Relaxed crystal structures

AgGaSe2 (P3221), relaxed in r2SCAN+rVV10:
{"group": "P3_221", "cell": {"a": 6.52, "c": 7.68}, "sites": [["Ga", "3a", 0.4391, 0, "2/3"], ["Ag", "3b", 0.3091, 0, "1/6"], ["Se", "6c", 0.3966, 0.343, 0.7334]]}

AgGaSiSe4 (I-4), relaxed in r2SCAN+rVV10:
{"group": "I-4", "cell": {"a": 5.916, "c": 9.962}, "sites": [["Ag", "2a", 0, 0, 0], ["Ga", "2b", 0, 0, 0.5], ["Si", "2d", 0, 0.5, 0.75], ["Se", "8g", 0.2752, 0.2556, 0.1413]]}

AgGaSiSe4 (Pc), relaxed in r2SCAN+rVV10:
{"group": "Pn", "cell": {"a": 8.018, "b": 6.567, "c": 6.418, "beta": 90.42}, "sites": [["Ag", "2a", 0.122, 0.152, 0.49], ["Si", "2a", 0.1224, 0.8167, -0.0151], ["Ga", "2a", 0.3717, 0.3221, -0.0158], ["Se", "2a", 0.1107, 0.1545, 0.8978], ["Se", "2a", 0.3495, 0.6654, 0.8401], ["Se", "2a", 0.1371, 0.7769, 0.3407], ["Se", "2a", 0.3921, 0.3486, 0.3628]]}
